Relaxed structures: P-4m2 InGaP2(112) [zincblende (110)] on F-43m AlAs(110)

1 cell of InGaP2(112) on 2 of AlAs(110), with [1-10] along [001]; the film is strained by +0.6% and −0.1% in the plane and −0.1% along its normal. The learned potential PET-MAD placed the film on the substrate, for up to three pairs of terminations. DFT then relaxed up to 6 Å on each side of the interface, with the rest of the substrate held and the rest of the film rigid, and the same atoms of each slab alone.

The strained slab of P-4m2 InGaP2(112) [zincblende (110)] alone (11 Ga, 11 In and 22 P atoms), relaxed in r2SCAN+rVV10:
44
Lattice="0 5.6672 0 -8.0146 0 0 0 0 33.6" pbc="T T F"
P -3.901 1.276 6.509
P -0.141 1.046 6.664
In -6.072 2.342 7.163
Ga -1.981 2.333 7.266
P -1.935 4.154 8.728
In -4.034 5.57 8.667
Ga -0.02 5.57 8.749
P -6.128 4.155 8.89
P -7.974 1.308 10.703
P -4.149 1.272 10.841
Ga -6.048 2.719 10.814
In -2.068 2.709 10.822
P -5.991 4.144 12.713
Ga -4.078 5.568 12.793
In -0.064 5.562 12.8
P -2.161 4.153 12.879
P -4.013 1.31 14.715
In -6.101 2.729 14.803
Ga -2.101 2.735 14.795
P -0.184 1.32 14.882
P -2.036 4.144 16.718
In -4.124 5.562 16.805
Ga -0.123 5.568 16.798
P -6.221 4.153 16.884
P -0.058 1.31 18.72
Ga -6.16 2.735 18.8
In -2.146 2.729 18.807
P -4.243 1.32 18.887
P -6.096 4.144 20.723
Ga -4.183 5.568 20.802
In -0.169 5.562 20.81
P -2.266 4.153 20.889
P -4.111 1.271 22.749
In -6.185 2.713 22.781
Ga -2.207 2.716 22.779
P -0.276 1.308 22.901
P -2.13 4.159 24.699
Ga -0.212 5.56 24.846
P -6.316 4.143 24.88
In -4.225 5.566 24.919
Ga -6.279 2.33 26.357
In -2.189 2.357 26.42
P -0.117 1.051 26.932
P -4.346 1.273 27.085
